Relaxed structures from a DFT study of an adlayer of atomic H on N/Ti-terminated TiN(100)

They can include metastable forms and reference structures, such as a clean host or a free molecule. Learned potentials proposed many of the starting structures, and made any amorphous part.

A slab (H22N48Ti48), relaxed in rev-vdW-DF2 with the first 48 atoms held:
118
Lattice="10.7848 0 0 -4.148 9.9552 0 0 0 22.5" pbc="T T F"
N 0.01 0 6
Ti 2.084 0.415 6
N 4.158 0.83 6
Ti 6.232 1.244 6
N 8.306 1.659 6
Ti -0.405 2.074 6
N 1.669 2.489 6
Ti 3.743 2.904 6
N 5.817 3.318 6
Ti 7.891 3.733 6
N -0.82 4.148 6
Ti 1.254 4.563 6
N 3.328 4.978 6
Ti 5.402 5.392 6
N 7.476 5.807 6
Ti -1.234 6.222 6
N 0.84 6.637 6
Ti 2.914 7.052 6
N 4.988 7.466 6
Ti 7.062 7.881 6
N -1.649 8.296 6
Ti 0.425 8.711 6
N 2.499 9.126 6
Ti 4.573 9.54 6
Ti 0.01 0 8.115
N 2.084 0.415 8.115
Ti 4.158 0.83 8.115
N 6.232 1.244 8.115
Ti 8.306 1.659 8.115
N -0.405 2.074 8.115
Ti 1.669 2.489 8.115
N 3.743 2.904 8.115
Ti 5.817 3.318 8.115
N 7.891 3.733 8.115
Ti -0.82 4.148 8.115
N 1.254 4.563 8.115
Ti 3.328 4.978 8.115
N 5.402 5.392 8.115
Ti 7.476 5.807 8.115
N -1.234 6.222 8.115
Ti 0.84 6.637 8.115
N 2.914 7.052 8.115
Ti 4.988 7.466 8.115
N 7.062 7.881 8.115
Ti -1.649 8.296 8.115
N 0.425 8.711 8.115
Ti 2.499 9.126 8.115
N 4.573 9.54 8.115
N 0.019 0.003 10.207
Ti 2.083 0.415 10.245
N 4.155 0.839 10.22
Ti 6.228 1.244 10.207
N 8.309 1.655 10.223
N 1.664 2.483 10.22
N 5.807 3.316 10.24
N -0.824 4.155 10.222
Ti 1.264 4.556 10.199
N 3.326 4.967 10.214
Ti 5.387 5.399 10.202
N 7.475 5.806 10.228
Ti -1.256 6.226 10.245
N 0.84 6.64 10.231
Ti 2.929 7.035 10.215
N 4.992 7.476 10.236
Ti 7.065 7.885 10.248
N -1.652 8.296 10.23
Ti 0.417 8.725 10.21
N 2.512 9.12 10.23
Ti 4.608 9.541 10.242
Ti -0.404 2.075 10.255
Ti 3.716 2.9 10.254
Ti 7.902 3.733 10.257
Ti 0.029 0 12.29
N 6.229 1.235 12.345
Ti 8.159 1.653 12.327
Ti 1.673 2.605 12.329
Ti 5.785 3.323 12.271
Ti -0.698 4.192 12.315
N 1.264 4.588 12.342
Ti 7.328 5.771 12.32
Ti 0.92 6.647 12.263
Ti -1.49 8.303 12.346
Ti 2.45 9.102 12.257
N 2.098 0.403 12.415
Ti 4.281 0.767 12.352
N -0.39 2.088 12.43
N 3.757 2.903 12.423
N 7.862 3.736 12.433
Ti 3.312 5.042 12.385
N 5.375 5.386 12.352
N -1.204 6.226 12.416
N 2.903 7.058 12.367
Ti 4.881 7.361 12.381
N 7.048 7.872 12.404
N 0.459 8.695 12.361
N 4.554 9.549 12.4
H 3.429 2.77 13.442
H 8.314 3.812 13.419
H -1.627 6.189 13.408
H 7.172 7.962 13.446
H 4.85 9.419 13.418
H 2.124 0.597 13.453
H -0.622 1.962 13.454
H 4.187 0.911 14.113
H 8.347 1.659 14.094
H 1.839 2.403 14.087
H -1.043 4.128 14.068
H 3.335 4.917 14.139
H 7.672 5.843 14.066
H 4.956 7.682 14.117
H -1.693 8.22 14.1
H 6.578 9.935 14.063
H 5.947 3.026 14.512
H 5.618 3.719 14.498
H 1.234 6.345 14.489
H 0.654 6.849 14.513
H 2.711 8.851 14.508
H 2.14 9.364 14.491

A slab (H24N48Ti48), relaxed in rev-vdW-DF2 with the first 48 atoms held:
120
Lattice="10.7848 0 0 -4.148 9.9552 0 0 0 22.5" pbc="T T F"
N 0.01 0 6
Ti 2.084 0.415 6
N 4.158 0.83 6
Ti 6.232 1.244 6
N 8.306 1.659 6
Ti -0.405 2.074 6
N 1.669 2.489 6
Ti 3.743 2.904 6
N 5.817 3.318 6
Ti 7.891 3.733 6
N -0.82 4.148 6
Ti 1.254 4.563 6
N 3.328 4.978 6
Ti 5.402 5.392 6
N 7.476 5.807 6
Ti -1.234 6.222 6
N 0.84 6.637 6
Ti 2.914 7.052 6
N 4.988 7.466 6
Ti 7.062 7.881 6
N -1.649 8.296 6
Ti 0.425 8.711 6
N 2.499 9.126 6
Ti 4.573 9.54 6
Ti 0.01 0 8.115
N 2.084 0.415 8.115
Ti 4.158 0.83 8.115
N 6.232 1.244 8.115
Ti 8.306 1.659 8.115
N -0.405 2.074 8.115
Ti 1.669 2.489 8.115
N 3.743 2.904 8.115
Ti 5.817 3.318 8.115
N 7.891 3.733 8.115
Ti -0.82 4.148 8.115
N 1.254 4.563 8.115
Ti 3.328 4.978 8.115
N 5.402 5.392 8.115
Ti 7.476 5.807 8.115
N -1.234 6.222 8.115
Ti 0.84 6.637 8.115
N 2.914 7.052 8.115
Ti 4.988 7.466 8.115
N 7.062 7.881 8.115
Ti -1.649 8.296 8.115
N 0.425 8.711 8.115
Ti 2.499 9.126 8.115
N 4.573 9.54 8.115
Ti 2.078 0.414 10.245
N 4.154 0.829 10.203
Ti 6.226 1.244 10.245
N 8.302 1.658 10.203
Ti -0.411 2.073 10.245
N 1.666 2.488 10.203
Ti 3.737 2.903 10.245
N 5.814 3.317 10.203
Ti 7.885 3.732 10.245
N -0.823 4.147 10.203
Ti 1.248 4.562 10.245
N 3.325 4.977 10.203
Ti 5.397 5.392 10.245
N 7.473 5.806 10.203
Ti -1.24 6.221 10.245
N 0.836 6.636 10.203
Ti 2.908 7.051 10.244
N 4.984 7.465 10.203
Ti 7.056 7.88 10.244
N -1.653 8.295 10.203
Ti 0.419 8.71 10.245
N 2.495 9.125 10.203
Ti 4.567 9.54 10.245
N -4.142 9.954 10.203
Ti 0.037 0.005 12.307
Ti 4.185 0.835 12.307
Ti 8.333 1.664 12.307
Ti 1.696 2.494 12.307
Ti 5.844 3.324 12.307
Ti -0.793 4.153 12.307
Ti 3.355 4.983 12.307
Ti 7.503 5.812 12.307
Ti 0.866 6.642 12.307
Ti 5.015 7.472 12.307
Ti -1.622 8.301 12.307
Ti 2.526 9.131 12.307
N 2.128 0.423 12.431
N 6.276 1.253 12.431
N -0.361 2.083 12.431
N 3.787 2.912 12.431
N 7.935 3.742 12.431
N 1.298 4.571 12.431
N 5.446 5.401 12.431
N -1.19 6.231 12.431
N 2.958 7.06 12.431
N 7.106 7.89 12.431
N 0.469 8.72 12.431
N 4.617 9.549 12.431
H 1.883 0.377 13.47
H 6.03 1.207 13.47
H -0.606 2.036 13.47
H 3.542 2.866 13.47
H 7.69 3.696 13.47
H 1.052 4.526 13.47
H 5.201 5.356 13.47
H -1.435 6.185 13.47
H 2.714 7.015 13.47
H 6.862 7.844 13.47
H 0.225 8.673 13.47
H 4.372 9.503 13.47
H 0.142 0.025 14.077
H 4.29 0.855 14.077
H 8.438 1.684 14.077
H 1.801 2.514 14.078
H 5.949 3.344 14.078
H -0.687 4.173 14.077
H 3.46 5.003 14.077
H 7.608 5.832 14.077
H 0.97 6.662 14.077
H 5.118 7.491 14.077
H -1.518 8.321 14.077
H 2.631 9.15 14.077

A slab (H24N48Ti48), relaxed in rev-vdW-DF2 with the first 48 atoms held:
120
Lattice="10.7848 0 0 -4.148 9.9552 0 0 0 22.5" pbc="T T F"
N 0.01 0 6
Ti 2.084 0.415 6
N 4.158 0.83 6
Ti 6.232 1.244 6
N 8.306 1.659 6
Ti -0.405 2.074 6
N 1.669 2.489 6
Ti 3.743 2.904 6
N 5.817 3.318 6
Ti 7.891 3.733 6
N -0.82 4.148 6
Ti 1.254 4.563 6
N 3.328 4.978 6
Ti 5.402 5.392 6
N 7.476 5.807 6
Ti -1.234 6.222 6
N 0.84 6.637 6
Ti 2.914 7.052 6
N 4.988 7.466 6
Ti 7.062 7.881 6
N -1.649 8.296 6
Ti 0.425 8.711 6
N 2.499 9.126 6
Ti 4.573 9.54 6
Ti 0.01 0 8.115
N 2.084 0.415 8.115
Ti 4.158 0.83 8.115
N 6.232 1.244 8.115
Ti 8.306 1.659 8.115
N -0.405 2.074 8.115
Ti 1.669 2.489 8.115
N 3.743 2.904 8.115
Ti 5.817 3.318 8.115
N 7.891 3.733 8.115
Ti -0.82 4.148 8.115
N 1.254 4.563 8.115
Ti 3.328 4.978 8.115
N 5.402 5.392 8.115
Ti 7.476 5.807 8.115
N -1.234 6.222 8.115
Ti 0.84 6.637 8.115
N 2.914 7.052 8.115
Ti 4.988 7.466 8.115
N 7.062 7.881 8.115
Ti -1.649 8.296 8.115
N 0.425 8.711 8.115
Ti 2.499 9.126 8.115
N 4.573 9.54 8.115
Ti 7.051 7.864 10.114
N 10.775 0.009 10.238
Ti 2.095 0.417 10.229
N 4.154 0.831 10.234
N 8.289 1.657 10.236
Ti -0.427 2.095 10.215
N 1.672 2.488 10.242
Ti 3.769 2.908 10.249
N 5.818 3.317 10.228
Ti 7.886 3.735 10.221
N -0.809 4.156 10.232
Ti 1.265 4.573 10.245
N 3.332 4.97 10.236
Ti 5.404 5.394 10.235
N 0.842 6.63 10.228
Ti 2.919 7.05 10.225
N -1.636 8.281 10.241
Ti 0.445 8.705 10.203
N 2.501 9.135 10.235
Ti 4.544 9.555 10.244
Ti 6.214 1.244 10.252
N 7.484 5.818 10.27
Ti -1.214 6.205 10.252
N 4.995 7.478 10.27
H -3.408 8.359 11.694
N -0.403 2.034 12.344
Ti 1.598 2.379 12.253
Ti 5.887 3.421 12.343
Ti 0.891 6.734 12.331
Ti -1.725 8.318 12.32
N 0.389 8.693 12.346
Ti -4.094 9.911 12.3
N 2.058 0.388 12.391
Ti 4.058 0.699 12.359
N 6.221 1.239 12.386
Ti 8.37 1.747 12.35
N 3.712 2.891 12.369
N 7.883 3.751 12.364
Ti -0.891 4.06 12.354
N 1.244 4.528 12.369
Ti 3.397 5.066 12.365
N 5.399 5.396 12.387
Ti 7.42 5.807 12.35
N -1.267 6.215 12.42
N 2.929 7.047 12.36
Ti 5.003 7.414 12.351
Ti 2.451 9.025 12.36
N 4.584 9.51 12.396
N 6.991 7.768 13.321
H 6.129 1.271 13.432
H 4.006 2.885 13.387
H 1.35 4.726 13.399
H -0.813 6.103 13.397
H 4.296 9.861 13.382
H 4.121 0.96 14.113
H 8.356 1.366 14.099
H 5.696 3.229 14.099
H -0.713 4.217 14.114
H 3.164 4.852 14.11
H 0.599 6.531 14.09
H 2.662 9.178 14.113
H 6.959 7.729 14.355
H 1.95 2.229 14.487
H 1.282 2.606 14.485
H 10.338 0.563 14.589
H 7.117 5.048 14.62
H 4.219 7.67 14.598
H -0.928 8.149 14.584
H 0.162 0.108 14.672
H 7.727 5.495 14.731
H 4.74 7.116 14.685
H -1.616 8.47 14.675

A slab (H24N48Ti48), relaxed in rev-vdW-DF2 with the first 48 atoms held:
120
Lattice="10.7848 0 0 -4.148 9.9552 0 0 0 22.5" pbc="T T F"
N 0.01 0 6
Ti 2.084 0.415 6
N 4.158 0.83 6
Ti 6.232 1.244 6
N 8.306 1.659 6
Ti -0.405 2.074 6
N 1.669 2.489 6
Ti 3.743 2.904 6
N 5.817 3.318 6
Ti 7.891 3.733 6
N -0.82 4.148 6
Ti 1.254 4.563 6
N 3.328 4.978 6
Ti 5.402 5.392 6
N 7.476 5.807 6
Ti -1.234 6.222 6
N 0.84 6.637 6
Ti 2.914 7.052 6
N 4.988 7.466 6
Ti 7.062 7.881 6
N -1.649 8.296 6
Ti 0.425 8.711 6
N 2.499 9.126 6
Ti 4.573 9.54 6
Ti 0.01 0 8.115
N 2.084 0.415 8.115
Ti 4.158 0.83 8.115
N 6.232 1.244 8.115
Ti 8.306 1.659 8.115
N -0.405 2.074 8.115
Ti 1.669 2.489 8.115
N 3.743 2.904 8.115
Ti 5.817 3.318 8.115
N 7.891 3.733 8.115
Ti -0.82 4.148 8.115
N 1.254 4.563 8.115
Ti 3.328 4.978 8.115
N 5.402 5.392 8.115
Ti 7.476 5.807 8.115
N -1.234 6.222 8.115
Ti 0.84 6.637 8.115
N 2.914 7.052 8.115
Ti 4.988 7.466 8.115
N 7.062 7.881 8.115
Ti -1.649 8.296 8.115
N 0.425 8.711 8.115
Ti 2.499 9.126 8.115
N 4.573 9.54 8.115
Ti 7.061 7.88 10.121
N 0 0.025 10.224
Ti 2.093 0.427 10.236
N 4.147 0.835 10.197
N 8.306 1.657 10.249
N 1.679 2.481 10.198
N 5.816 3.313 10.23
Ti 7.89 3.746 10.219
N -0.818 4.146 10.239
N 3.323 4.974 10.23
Ti 5.403 5.393 10.216
Ti -1.252 6.228 10.213
N 0.837 6.636 10.249
Ti 2.926 7.055 10.219
N -1.622 8.296 10.225
N 2.496 9.126 10.239
Ti 4.585 9.526 10.213
Ti 6.197 1.233 10.258
Ti -0.377 2.076 10.252
Ti 3.74 2.898 10.257
Ti 1.258 4.526 10.258
N 7.467 5.813 10.25
N 4.997 7.46 10.25
Ti 0.416 8.737 10.252
H -3.331 8.47 11.659
Ti 4.163 0.806 12.277
Ti 8.309 1.646 12.263
Ti 1.645 2.484 12.277
Ti 7.443 5.809 12.345
Ti 0.826 6.634 12.263
Ti 5.002 7.436 12.345
N 6.252 1.241 12.408
N -0.429 2.036 12.406
N 3.74 2.899 12.415
Ti 5.899 3.435 12.354
N 7.883 3.746 12.354
Ti -0.956 4.239 12.354
N 1.243 4.58 12.408
Ti 3.404 5.098 12.354
N 5.402 5.393 12.358
N -1.259 6.215 12.358
N 2.928 7.05 12.354
N 0.398 8.674 12.406
Ti 2.635 9.034 12.353
N 4.575 9.515 12.358
N 2.072 0.398 12.452
Ti -1.796 8.155 12.463
Ti 6.573 9.766 12.463
N 6.969 7.743 13.303
H 5.942 1.193 13.425
H -0.158 2.127 13.428
H 1.318 4.273 13.425
H 0.38 8.959 13.428
H 2.105 0.439 13.502
H 3.813 3.012 13.458
H 4.247 0.785 14.061
H 1.594 2.557 14.061
H 5.846 3.238 14.118
H -0.768 4.092 14.11
H 3.244 4.972 14.117
H 2.426 9.153 14.109
H -0.085 0.203 14.178
H -1.427 8.289 14.179
H 6.938 7.697 14.33
H 8.452 1.324 14.51
H 8.118 2.014 14.498
H 0.478 6.644 14.512
H 1.243 6.598 14.498
H 7.174 5.151 14.639
H 4.501 6.943 14.642
H 7.832 5.536 14.7
H 4.595 7.699 14.7

A slab (H25N48Ti48), relaxed in rev-vdW-DF2 with the first 48 atoms held:
121
Lattice="10.7848 0 0 -4.148 9.9552 0 0 0 22.5" pbc="T T F"
N 0.01 0 6
Ti 2.084 0.415 6
N 4.158 0.83 6
Ti 6.232 1.244 6
N 8.306 1.659 6
Ti -0.405 2.074 6
N 1.669 2.489 6
Ti 3.743 2.904 6
N 5.817 3.318 6
Ti 7.891 3.733 6
N -0.82 4.148 6
Ti 1.254 4.563 6
N 3.328 4.978 6
Ti 5.402 5.392 6
N 7.476 5.807 6
Ti -1.234 6.222 6
N 0.84 6.637 6
Ti 2.914 7.052 6
N 4.988 7.466 6
Ti 7.062 7.881 6
N -1.649 8.296 6
Ti 0.425 8.711 6
N 2.499 9.126 6
Ti 4.573 9.54 6
Ti 0.01 0 8.115
N 2.084 0.415 8.115
Ti 4.158 0.83 8.115
N 6.232 1.244 8.115
Ti 8.306 1.659 8.115
N -0.405 2.074 8.115
Ti 1.669 2.489 8.115
N 3.743 2.904 8.115
Ti 5.817 3.318 8.115
N 7.891 3.733 8.115
Ti -0.82 4.148 8.115
N 1.254 4.563 8.115
Ti 3.328 4.978 8.115
N 5.402 5.392 8.115
Ti 7.476 5.807 8.115
N -1.234 6.222 8.115
Ti 0.84 6.637 8.115
N 2.914 7.052 8.115
Ti 4.988 7.466 8.115
N 7.062 7.881 8.115
Ti -1.649 8.296 8.115
N 0.425 8.711 8.115
Ti 2.499 9.126 8.115
N 4.573 9.54 8.115
Ti 7.046 7.885 10.12
N -0.005 0.017 10.245
N 4.165 0.824 10.225
N 8.298 1.659 10.231
Ti -0.412 2.077 10.209
N 1.672 2.491 10.234
N 5.81 3.31 10.233
Ti 7.876 3.726 10.222
N -0.825 4.16 10.229
Ti 1.262 4.55 10.24
N 3.329 4.968 10.235
Ti 5.402 5.386 10.228
N 7.479 5.818 10.249
Ti -1.227 6.235 10.221
N 0.839 6.628 10.223
Ti 2.909 7.054 10.236
N -1.63 8.293 10.238
Ti 0.447 8.712 10.2
N 2.503 9.127 10.237
Ti 2.103 0.442 10.272
Ti 6.222 1.243 10.258
Ti 3.75 2.874 10.256
N 4.989 7.472 10.256
Ti 4.553 9.554 10.257
H -3.337 8.433 11.674
Ti -0.909 4.175 12.245
Ti 3.399 5.06 12.243
Ti 4.178 0.678 12.314
Ti 8.383 1.764 12.345
N -0.417 2.058 12.336
Ti 1.525 2.483 12.337
Ti 7.469 5.814 12.307
Ti 0.805 6.678 12.34
Ti 5.027 7.406 12.31
Ti -1.688 8.2 12.319
Ti 6.651 9.869 12.33
N 6.219 1.229 12.414
N 3.737 2.917 12.369
Ti 5.879 3.447 12.358
N 7.886 3.77 12.364
N 1.254 4.531 12.401
N 5.411 5.401 12.368
N -1.253 6.201 12.354
N 2.936 7.028 12.36
N 0.393 8.661 12.364
Ti 2.457 8.981 12.354
N 4.585 9.525 12.423
N 2.062 0.381 12.493
N 6.997 7.753 13.295
H 3.783 2.643 13.384
H 1.173 4.958 13.397
H 4.141 9.647 13.403
H 2.403 0.695 13.466
H 6.318 1.312 13.455
H 4.022 0.904 14.089
H 8.36 1.582 14.125
H 1.72 2.492 14.111
H 5.703 3.329 14.13
H 0.859 6.292 14.129
H 2.744 9.17 14.118
H 6.959 7.688 14.327
H 10.287 0.557 14.544
H -1.079 3.757 14.465
H -0.734 4.441 14.497
H 3.73 4.752 14.465
H 3.134 5.234 14.495
H -0.929 7.924 14.623
H 0.082 0.07 14.657
H 4.206 7.649 14.74
H 7.197 4.991 14.832
H 4.815 7.205 14.847
H -1.543 8.354 14.755
H 7.667 5.567 14.988

A slab (H25N48Ti48), relaxed in rev-vdW-DF2 with the first 48 atoms held:
121
Lattice="10.7848 0 0 -4.148 9.9552 0 0 0 22.5" pbc="T T F"
N 0.01 0 6
Ti 2.084 0.415 6
N 4.158 0.83 6
Ti 6.232 1.244 6
N 8.306 1.659 6
Ti -0.405 2.074 6
N 1.669 2.489 6
Ti 3.743 2.904 6
N 5.817 3.318 6
Ti 7.891 3.733 6
N -0.82 4.148 6
Ti 1.254 4.563 6
N 3.328 4.978 6
Ti 5.402 5.392 6
N 7.476 5.807 6
Ti -1.234 6.222 6
N 0.84 6.637 6
Ti 2.914 7.052 6
N 4.988 7.466 6
Ti 7.062 7.881 6
N -1.649 8.296 6
Ti 0.425 8.711 6
N 2.499 9.126 6
Ti 4.573 9.54 6
Ti 0.01 0 8.115
N 2.084 0.415 8.115
Ti 4.158 0.83 8.115
N 6.232 1.244 8.115
Ti 8.306 1.659 8.115
N -0.405 2.074 8.115
Ti 1.669 2.489 8.115
N 3.743 2.904 8.115
Ti 5.817 3.318 8.115
N 7.891 3.733 8.115
Ti -0.82 4.148 8.115
N 1.254 4.563 8.115
Ti 3.328 4.978 8.115
N 5.402 5.392 8.115
Ti 7.476 5.807 8.115
N -1.234 6.222 8.115
Ti 0.84 6.637 8.115
N 2.914 7.052 8.115
Ti 4.988 7.466 8.115
N 7.062 7.881 8.115
Ti -1.649 8.296 8.115
N 0.425 8.711 8.115
Ti 2.499 9.126 8.115
N 4.573 9.54 8.115
Ti 7.059 7.882 10.118
N -0.001 0.026 10.225
Ti 2.09 0.428 10.24
N 4.148 0.824 10.191
N 8.307 1.657 10.249
N 1.678 2.478 10.198
N 5.815 3.311 10.228
Ti 7.893 3.744 10.22
N -0.823 4.145 10.237
N 3.327 4.972 10.236
Ti 5.414 5.391 10.224
N 7.468 5.815 10.248
Ti -1.256 6.227 10.212
N 0.835 6.635 10.243
Ti 2.921 7.07 10.227
N 4.994 7.46 10.246
N -1.625 8.296 10.225
Ti 0.414 8.739 10.247
N 2.495 9.127 10.238
Ti 4.582 9.53 10.213
Ti 6.2 1.23 10.263
Ti -0.376 2.075 10.253
Ti 3.744 2.864 10.255
Ti 1.238 4.52 10.262
H -3.338 8.47 11.659
Ti 3.393 5.074 12.239
Ti 4.17 0.799 12.263
Ti 8.308 1.649 12.262
Ti 1.654 2.499 12.277
Ti 5.9 3.447 12.342
Ti -0.958 4.243 12.346
Ti 7.44 5.813 12.339
Ti 0.834 6.635 12.25
Ti 4.998 7.44 12.324
N 2.075 0.409 12.447
N 6.253 1.247 12.425
N -0.427 2.048 12.411
N 3.738 2.926 12.41
N 7.885 3.752 12.364
N 1.272 4.595 12.433
N 5.397 5.401 12.36
N -1.258 6.221 12.358
N 2.933 7.039 12.364
N 0.403 8.679 12.406
Ti 2.631 9.029 12.356
N 4.575 9.519 12.357
Ti -1.802 8.155 12.452
Ti 6.571 9.77 12.458
N 6.964 7.746 13.3
H 5.945 1.177 13.438
H -0.163 2.055 13.436
H 3.904 2.703 13.428
H 1.093 4.225 13.421
H 0.287 8.903 13.433
H 2.095 0.421 13.496
H 4.224 0.861 14.058
H 1.623 2.58 14.072
H 5.751 3.322 14.128
H -0.706 4.147 14.115
H 2.448 9.096 14.133
H -0.075 0.219 14.178
H -1.426 8.324 14.172
H 6.941 7.713 14.328
H 8.445 1.325 14.521
H 8.132 2.025 14.506
H 3.835 4.78 14.486
H 3.163 5.142 14.539
H 0.556 6.38 14.535
H 1.145 6.871 14.526
H 7.213 5.138 14.686
H 4.23 7.766 14.679
H 7.846 5.558 14.754
H 4.785 7.264 14.819
